Relaxed structures from a DFT study of Co(CO)4 adsorbed on Co(0001)

They can include metastable forms and reference structures, such as a clean host or a free molecule. Learned potentials proposed many of the starting structures, and made any amorphous part.

A slab (C4Co65O4, net moment 101.3 μB), relaxed in rev-vdW-DF2 with the first 32 atoms held:
73
Lattice="9.913 0 0 -4.9565 8.5849 0 0 0 25" pbc="T T F"
Co 0 1.431 6
Co 2.478 1.431 6
Co 4.957 1.431 6
Co 7.435 1.431 6
Co -1.239 3.577 6
Co 1.239 3.577 6
Co 3.717 3.577 6
Co 6.196 3.577 6
Co -2.478 5.723 6
Co 0 5.723 6
Co 2.478 5.723 6
Co 4.957 5.723 6
Co -3.717 7.87 6
Co -1.239 7.87 6
Co 1.239 7.87 6
Co 3.717 7.87 6
Co 1.239 0.715 8.001
Co 3.717 0.715 8.001
Co 6.196 0.715 8.001
Co 8.674 0.715 8.001
Co 0 2.862 8.001
Co 2.478 2.862 8.001
Co 4.957 2.862 8.001
Co 7.435 2.862 8.001
Co -1.239 5.008 8.001
Co 1.239 5.008 8.001
Co 3.717 5.008 8.001
Co 6.196 5.008 8.001
Co -2.478 7.154 8.001
Co 0 7.154 8.001
Co 2.478 7.154 8.001
Co 4.957 7.154 8.001
Co -0.006 1.424 10.039
Co 2.474 1.422 10.029
Co 4.942 1.431 10.022
Co 7.433 1.428 10.044
Co -1.234 3.575 10.012
Co 1.234 3.571 10.027
Co 3.72 3.576 10.018
Co 6.199 3.57 10.02
Co -2.477 5.719 10.023
Co 2.477 5.705 10.022
Co 4.958 5.724 10.021
Co -3.713 7.871 10.012
Co 1.235 7.863 10.03
Co 3.718 7.863 10.045
Co 0.006 5.74 10.065
Co -1.217 7.859 10.065
Co 2.478 2.858 11.939
Co 4.96 2.894 11.943
Co 3.754 4.99 11.945
Co 1.224 0.712 11.957
Co 3.684 0.726 12.003
Co 6.157 0.742 11.992
Co -0.008 2.845 11.956
Co 7.447 2.885 12.026
Co -1.263 5.006 11.954
Co 1.236 4.966 12.001
Co 6.202 5.007 11.952
Co -2.489 7.129 11.952
Co 2.488 7.098 11.995
Co 4.985 7.152 12.028
Co 8.668 0.707 12.094
Co 0.01 7.154 12.265
C 7.304 1.597 13.346
C 3.803 7.655 13.354
C 4.753 0.004 13.57
C 1.149 6.25 13.569
Co 1.54 8.04 14.001
O 3.939 0.563 14.285
O 1.229 5.272 14.291
O 7.125 1.367 14.541
O 3.508 7.624 14.548

A slab (C4Co65O4, net moment 102.5 μB), relaxed in rev-vdW-DF2 with the first 32 atoms held:
73
Lattice="9.913 0 0 -4.9565 8.5849 0 0 0 25" pbc="T T F"
Co 0 1.431 6
Co 2.478 1.431 6
Co 4.957 1.431 6
Co 7.435 1.431 6
Co -1.239 3.577 6
Co 1.239 3.577 6
Co 3.717 3.577 6
Co 6.196 3.577 6
Co -2.478 5.723 6
Co 0 5.723 6
Co 2.478 5.723 6
Co 4.957 5.723 6
Co -3.717 7.87 6
Co -1.239 7.87 6
Co 1.239 7.87 6
Co 3.717 7.87 6
Co 1.239 0.715 8.001
Co 3.717 0.715 8.001
Co 6.196 0.715 8.001
Co 8.674 0.715 8.001
Co 0 2.862 8.001
Co 2.478 2.862 8.001
Co 4.957 2.862 8.001
Co 7.435 2.862 8.001
Co -1.239 5.008 8.001
Co 1.239 5.008 8.001
Co 3.717 5.008 8.001
Co 6.196 5.008 8.001
Co -2.478 7.154 8.001
Co 0 7.154 8.001
Co 2.478 7.154 8.001
Co 4.957 7.154 8.001
Co -0.004 1.422 10.03
Co 2.478 1.428 10.038
Co 4.958 1.423 10.034
Co 7.441 1.425 10.038
Co -1.24 3.575 10.03
Co 1.243 3.581 10.038
Co 3.718 3.574 10.036
Co 6.203 3.57 10.038
Co -2.474 5.733 10.04
Co 0.006 5.72 10.032
Co 4.957 5.717 10.01
Co -3.705 7.864 10.041
Co 1.258 7.861 10.04
Co 3.718 7.873 10.03
Co 2.486 5.735 10.05
Co -1.243 7.858 10.053
Co 6.194 4.984 11.946
Co 1.229 0.732 11.969
Co 3.722 0.726 11.969
Co 6.181 0.712 11.961
Co 8.666 0.774 12.027
Co 0.01 2.877 11.956
Co 2.478 2.857 11.972
Co 4.948 2.858 11.971
Co 7.426 2.873 11.985
Co -1.233 5.004 11.955
Co 1.24 4.999 11.979
Co 3.725 4.991 11.967
Co 4.98 7.102 11.966
Co -0.002 7.153 11.962
Co 2.456 7.137 12.085
Co -2.457 7.151 12.057
C -4.233 7.39 13.684
C 8.394 1.149 13.871
C 2.338 6.73 13.931
Co 3.889 7.891 13.974
O -3.148 7.26 14.205
O 8.091 2.055 14.576
O 1.691 6.098 14.692
C 4.002 7.868 15.729
O 4.084 7.857 16.876

A slab (C4Co65O4, net moment 101.8 μB), relaxed in rev-vdW-DF2 with the first 32 atoms held:
73
Lattice="9.913 0 0 -4.9565 8.5849 0 0 0 25" pbc="T T F"
Co 0 1.431 6
Co 2.478 1.431 6
Co 4.957 1.431 6
Co 7.435 1.431 6
Co -1.239 3.577 6
Co 1.239 3.577 6
Co 3.717 3.577 6
Co 6.196 3.577 6
Co -2.478 5.723 6
Co 0 5.723 6
Co 2.478 5.723 6
Co 4.957 5.723 6
Co -3.717 7.87 6
Co -1.239 7.87 6
Co 1.239 7.87 6
Co 3.717 7.87 6
Co 1.239 0.715 8.001
Co 3.717 0.715 8.001
Co 6.196 0.715 8.001
Co 8.674 0.715 8.001
Co 0 2.862 8.001
Co 2.478 2.862 8.001
Co 4.957 2.862 8.001
Co 7.435 2.862 8.001
Co -1.239 5.008 8.001
Co 1.239 5.008 8.001
Co 3.717 5.008 8.001
Co 6.196 5.008 8.001
Co -2.478 7.154 8.001
Co 0 7.154 8.001
Co 2.478 7.154 8.001
Co 4.957 7.154 8.001
Co 0.007 1.428 10.033
Co 4.945 1.433 10.007
Co 7.451 1.437 9.988
Co 1.242 3.568 10.049
Co 3.702 3.574 10.032
Co -2.485 5.72 10.047
Co -0.002 5.716 10.03
Co 2.473 5.72 10.023
Co 4.971 5.715 10.037
Co 1.243 7.843 10.013
Co -3.713 7.868 10.029
Co -1.234 7.881 10.037
Co 3.714 7.865 10.033
Co 2.49 1.433 10.07
Co -1.251 3.572 10.051
Co 6.202 3.582 10.058
Co 6.231 0.703 11.887
Co 3.695 5.045 11.935
Co 1.232 0.693 11.969
Co 8.685 0.717 11.957
Co -0.035 2.857 11.97
Co 2.44 2.882 12.041
Co 4.937 2.876 11.989
Co -1.226 5.012 11.964
Co 1.225 5.007 11.968
Co 6.201 5.049 12.044
Co -0.003 7.147 12.029
Co 2.481 7.145 12.049
Co -2.456 7.182 11.959
Co 4.947 7.166 11.959
Co 3.748 0.729 12.07
Co 7.416 2.805 12.075
C 1.279 7.995 13.276
C 6.214 3.367 13.509
C 3.73 1.933 13.581
Co 5.543 1.674 14.015
O 2.802 2.529 14.123
O 6.237 4.484 14.053
O 1.155 8.274 14.47
C 5.4 2.123 15.731
O 5.304 2.443 16.828

A slab (C4Co65O4, net moment 102.6 μB), relaxed in rev-vdW-DF2 with the first 32 atoms held:
73
Lattice="9.913 0 0 -4.9565 8.5849 0 0 0 25" pbc="T T F"
Co 0 1.431 6
Co 2.478 1.431 6
Co 4.957 1.431 6
Co 7.435 1.431 6
Co -1.239 3.577 6
Co 1.239 3.577 6
Co 3.717 3.577 6
Co 6.196 3.577 6
Co -2.478 5.723 6
Co 0 5.723 6
Co 2.478 5.723 6
Co 4.957 5.723 6
Co -3.717 7.87 6
Co -1.239 7.87 6
Co 1.239 7.87 6
Co 3.717 7.87 6
Co 1.239 0.715 8.001
Co 3.717 0.715 8.001
Co 6.196 0.715 8.001
Co 8.674 0.715 8.001
Co 0 2.862 8.001
Co 2.478 2.862 8.001
Co 4.957 2.862 8.001
Co 7.435 2.862 8.001
Co -1.239 5.008 8.001
Co 1.239 5.008 8.001
Co 3.717 5.008 8.001
Co 6.196 5.008 8.001
Co -2.478 7.154 8.001
Co 0 7.154 8.001
Co 2.478 7.154 8.001
Co 4.957 7.154 8.001
Co 0.001 1.431 10.032
Co 2.484 1.437 10.037
Co 4.96 1.429 10.035
Co 7.441 1.43 10.03
Co -1.233 3.584 10.048
Co 1.255 3.574 10.029
Co 3.712 3.583 10.047
Co 6.201 3.573 10.032
Co -0.006 5.718 10.03
Co 2.491 5.718 10.026
Co 4.951 5.715 10.044
Co -3.718 7.864 10.035
Co -1.237 7.872 10.036
Co 1.248 7.868 10.03
Co 3.721 7.869 10.039
Co -2.467 5.712 10.052
Co 1.233 0.701 11.962
Co 3.729 0.701 11.977
Co 6.208 0.717 11.967
Co 8.672 0.716 11.968
Co 0.008 2.836 11.965
Co 2.497 2.808 12.048
Co 7.436 2.848 11.965
Co 4.975 2.86 11.964
Co -1.251 5.012 12.042
Co 1.217 5.024 11.963
Co 6.203 4.998 11.965
Co -2.479 7.158 11.965
Co 0.007 7.174 11.952
Co 2.474 7.165 11.97
Co 4.963 7.16 11.977
Co 3.732 5.03 12.072
C 0.544 4.856 13.709
C 2.684 2.447 13.908
C 3.933 5.409 13.92
Co 2.335 4.319 13.98
O -0.515 5.017 14.261
O 2.912 1.549 14.645
O 4.628 5.997 14.674
C 2.232 4.375 15.736
O 2.158 4.412 16.882

A slab (C4Co65O4, net moment 101 μB), relaxed in rev-vdW-DF2 with the first 32 atoms held:
73
Lattice="9.913 0 0 -4.9565 8.5849 0 0 0 25" pbc="T T F"
Co 0 1.431 6
Co 2.478 1.431 6
Co 4.957 1.431 6
Co 7.435 1.431 6
Co -1.239 3.577 6
Co 1.239 3.577 6
Co 3.717 3.577 6
Co 6.196 3.577 6
Co -2.478 5.723 6
Co 0 5.723 6
Co 2.478 5.723 6
Co 4.957 5.723 6
Co -3.717 7.87 6
Co -1.239 7.87 6
Co 1.239 7.87 6
Co 3.717 7.87 6
Co 1.239 0.715 8.001
Co 3.717 0.715 8.001
Co 6.196 0.715 8.001
Co 8.674 0.715 8.001
Co 0 2.862 8.001
Co 2.478 2.862 8.001
Co 4.957 2.862 8.001
Co 7.435 2.862 8.001
Co -1.239 5.008 8.001
Co 1.239 5.008 8.001
Co 3.717 5.008 8.001
Co 6.196 5.008 8.001
Co -2.478 7.154 8.001
Co 0 7.154 8.001
Co 2.478 7.154 8.001
Co 4.957 7.154 8.001
Co 0.004 1.428 10.029
Co 2.486 1.435 10.028
Co 4.959 1.427 10.035
Co 7.43 1.418 10.016
Co -1.233 3.6 10.037
Co 1.251 3.575 10.027
Co 3.733 3.584 10.034
Co 6.188 3.562 10.019
Co -2.466 5.727 10.031
Co 2.478 5.723 10.036
Co 4.943 5.72 10.02
Co -3.692 7.857 10.037
Co -1.25 7.859 10.049
Co 1.234 7.864 10.039
Co 3.707 7.867 10.015
Co -0.009 5.714 10.05
Co 1.243 0.727 11.957
Co 3.725 0.731 11.965
Co 6.207 0.704 11.973
Co 8.682 0.716 11.954
Co 7.487 2.822 11.97
Co 0.018 2.854 11.955
Co 2.515 2.878 11.957
Co 1.26 5.001 11.968
Co 6.183 4.997 11.97
Co 0.016 7.159 11.969
Co 2.476 7.164 11.974
Co 4.949 7.213 11.971
Co 4.958 2.83 12.058
Co -1.195 4.997 12.122
Co 3.695 5.019 12.057
Co -2.461 7.189 12.12
C 6.267 3.42 13.284
C 4.851 5.862 13.288
C -0.895 5.002 13.931
C -2.303 7.446 13.932
Co -2.743 5.568 13.998
O 6.524 3.658 14.466
O 5.191 5.971 14.467
O -0.232 4.841 14.896
O -2.107 8.104 14.892

A slab (C4Co65O4, net moment 101.7 μB), relaxed in rev-vdW-DF2 with the first 32 atoms held:
73
Lattice="9.913 0 0 -4.9565 8.5849 0 0 0 25" pbc="T T F"
Co 0 1.431 6
Co 2.478 1.431 6
Co 4.957 1.431 6
Co 7.435 1.431 6
Co -1.239 3.577 6
Co 1.239 3.577 6
Co 3.717 3.577 6
Co 6.196 3.577 6
Co -2.478 5.723 6
Co 0 5.723 6
Co 2.478 5.723 6
Co 4.957 5.723 6
Co -3.717 7.87 6
Co -1.239 7.87 6
Co 1.239 7.87 6
Co 3.717 7.87 6
Co 1.239 0.715 8.001
Co 3.717 0.715 8.001
Co 6.196 0.715 8.001
Co 8.674 0.715 8.001
Co 0 2.862 8.001
Co 2.478 2.862 8.001
Co 4.957 2.862 8.001
Co 7.435 2.862 8.001
Co -1.239 5.008 8.001
Co 1.239 5.008 8.001
Co 3.717 5.008 8.001
Co 6.196 5.008 8.001
Co -2.478 7.154 8.001
Co 0 7.154 8.001
Co 2.478 7.154 8.001
Co 4.957 7.154 8.001
Co -0.001 1.413 10.04
Co 2.481 1.42 9.991
Co 4.962 1.412 10.04
Co 7.437 1.421 10.044
Co -1.249 3.566 10.023
Co 1.228 3.583 10.006
Co 3.73 3.584 10.006
Co 6.207 3.565 10.024
Co -2.475 5.722 10.028
Co 0.01 5.715 10.03
Co 2.48 5.718 10.046
Co 4.953 5.714 10.028
Co -3.714 7.859 10.04
Co -1.237 7.858 10.041
Co 1.242 7.875 10.034
Co 3.72 7.875 10.033
Co 2.479 2.877 11.899
Co -1.22 4.993 11.948
Co 6.181 4.992 11.947
Co -0.015 2.889 11.979
Co 4.974 2.887 11.978
Co 7.436 2.868 11.97
Co -2.476 7.102 12.004
Co 0.035 7.126 11.954
Co 4.926 7.126 11.952
Co 2.481 7.19 11.965
Co 1.262 0.703 12.068
Co 3.698 0.7 12.067
Co 6.204 0.723 12.09
Co 8.668 0.722 12.088
Co 1.266 5.016 12.054
Co 3.696 5.017 12.054
C 0.013 1.416 13.321
C 4.944 1.409 13.324
C 2.478 4.148 13.329
C -2.481 8.517 13.487
Co 2.481 1.764 13.993
O -2.481 7.537 14.221
O 0.353 1.706 14.469
O 4.597 1.703 14.469
O 2.484 3.792 14.508
